Relaxed structures from a DFT study of an O vacancy holding one H in amorphous In-Ga-Zn oxide (In:Ga:Zn = 10:1:1)

They can include metastable forms and reference structures, such as a clean host or a free molecule. Learned potentials proposed many of the starting structures, and made any amorphous part.

A periodic cell (Ga6HIn60O104Zn6, charge +1), relaxed in HSE06:
177
Lattice="13.3139 0 0 0 13.3139 0 0 0 13.3139" pbc="T T T"
O 2.426 4.842 0.044
O 1.834 7.734 0.064
In 13.014 7.806 0.074
In 6.273 3.357 0.238
Zn 10.833 5.667 0.178
O 8.678 10.722 0.18
In 6.296 6.726 0.276
O 1.878 2.383 0.508
In 6.78 9.65 0.555
O 12.743 5.648 0.658
In 10.259 9.583 0.706
O 4.935 8.493 0.928
O 6.147 11.624 0.865
In 8.128 12.643 0.934
O 10.004 0.241 0.952
O 4.641 2.316 1.048
In 3.025 9.563 0.965
In 13.118 11.338 0.99
O 4.905 5.473 1.216
In 0.5 1.117 1.325
In 3.022 6.449 1.311
O 9.683 3.189 1.567
Ga 8.524 4.692 1.629
O 1.377 10.493 1.903
In 2.96 3.461 1.977
O 10.006 5.814 1.956
O 11.436 10.755 2.128
O 7.034 3.562 2.212
O 6.908 0.433 2.334
O 7.445 6.25 2.252
O 12.733 8 2.256
O 12.983 12.945 2.374
O 2.874 8.115 2.607
In 5.223 12.192 2.596
O 9.514 9.096 2.668
O 6.754 9.294 2.747
H 11.505 1.385 2.826
O 2.218 5.25 2.803
O 3.786 10.681 2.789
In 10.871 12.732 2.773
In 11.912 5.927 2.941
In 5.623 2.015 2.953
Ga 10.56 2.636 3.061
O 4.141 0.508 3.197
O 1.534 2.053 3.248
In 5.956 5.152 3.241
O 8.909 12.017 3.244
O 11.971 3.839 3.309
In 4.87 8.642 3.347
In 8.699 7.322 3.408
O 4.4 3.675 3.504
In 11.451 9.126 3.526
Ga 2.066 10.941 3.559
In 1.177 7.899 3.75
In 7.986 10.279 4.093
Ga 2.707 0.911 4.225
O 4.901 6.682 4.158
O 10.605 7.126 4.236
In 7.79 0.173 4.317
O 9.377 2.029 4.369
O 13.205 6.49 4.441
O 6.366 11.797 4.363
O 1.818 12.57 4.437
In 0.188 3.217 4.562
In 3.31 5.392 4.68
O 1.054 9.816 4.655
O 6.543 1.804 4.821
O 11.352 12.818 4.825
O 7.203 4.989 4.962
O 8.261 8.458 5.183
O 4.535 9.566 5.209
Zn 7.956 3.233 5.266
O 1.703 4.301 5.431
In 13.306 12.819 5.391
O 2.266 7.156 5.47
O 11.546 9.483 5.545
O 13.097 1.54 5.814
O 3.325 1.579 5.785
In 10.41 0.926 6.07
O 12.53 4.305 6.125
In 10.66 7.663 6.238
In 5.388 11.22 6.171
O 8.597 13.306 6.236
O 4.334 4.27 6.29
In 0.609 5.956 6.347
In 5.288 1.856 6.508
In 3.381 8.589 6.591
Zn 2.72 3.215 6.671
In 6.014 5.327 6.72
In 13.239 9.643 6.711
O 7.315 10.57 6.702
O 9.866 2.859 6.885
O 10.102 5.8 7.02
O 6.856 3.252 7.13
Ga 11.034 4.274 7.104
O 5.77 13.114 7.129
In 7.519 8.573 7.227
O 0.264 11.731 7.168
O 12.614 7.478 7.279
O 4.486 7.097 7.455
O 1.711 9.303 7.652
In 12.88 2.104 7.828
O 4.212 10.51 7.801
O 11.381 0.534 7.917
O 7.268 6.494 7.884
O 9.517 8.352 7.91
In 7.795 12.344 7.878
O 1.475 2.967 8.115
O 1.702 5.975 8.167
In 8.387 2.782 8.398
In 2.236 11.156 8.436
O 2.821 13.097 8.386
O 4.456 1.882 8.506
O 12.077 3.853 8.638
In 9.219 6.278 8.811
Zn 12.84 12.55 8.81
Ga 3.374 6.614 8.893
O 12.061 9.721 8.963
Zn 10.104 9.885 8.991
In 4.818 13.078 9.077
O 8.458 0.875 9.223
O 6.713 8.769 9.209
O 9.281 11.618 9.193
In 12.42 7.677 9.344
In 2.305 1.517 9.4
O 4.809 5.354 9.352
O 0.19 1.027 9.54
O 9.461 4.199 9.528
O 6.532 11.819 9.505
Zn 10.292 0.053 9.593
In 1.292 4.548 9.607
In 5.149 10 9.748
In 5.005 3.329 9.805
In 6.129 6.912 9.898
O 3.757 8.328 9.862
O 7.056 3.173 10.093
O 10.778 6.78 10.171
O 1.026 11.326 10.163
O 2.897 3.451 10.405
In 11.313 3.721 10.538
O 3.994 11.61 10.482
O 11.798 12.361 10.548
O 2.386 6.232 10.616
O 8.064 6.343 10.639
O 9.636 9.602 10.932
In 12.596 10.409 10.918
O 5.292 0.753 11.047
In 7.344 1.186 10.989
In 8.105 11.013 10.998
O 10.87 1.681 11.133
O 13.264 4.19 11.129
O 0.137 8.282 11.068
O 2.174 0.863 11.345
In 2.265 8.279 11.326
In 8.328 4.329 11.381
In 12.797 0.73 11.51
In 9.334 7.717 11.628
O 6.246 10.237 11.744
In 3.725 5.107 11.763
O 5.276 6.51 11.791
In 2.28 12.092 11.761
O 4.932 3.373 11.97
O 7.627 12.784 12.109
In 5.411 12.148 12.17
O 10.288 4.277 12.278
O 2.527 10.102 12.375
In 3.658 1.575 12.61
O 8.042 2.392 12.552
O 12.292 9.953 12.957
O 0.453 12.817 12.956
In 0.489 4.016 13.11
O 10.831 7.683 13.143
O 7.863 8.009 13.139
In 10.197 2.083 13.182
O 3.732 12.831 13.191
O 12.514 2.179 13.301
O 7.622 4.985 13.253
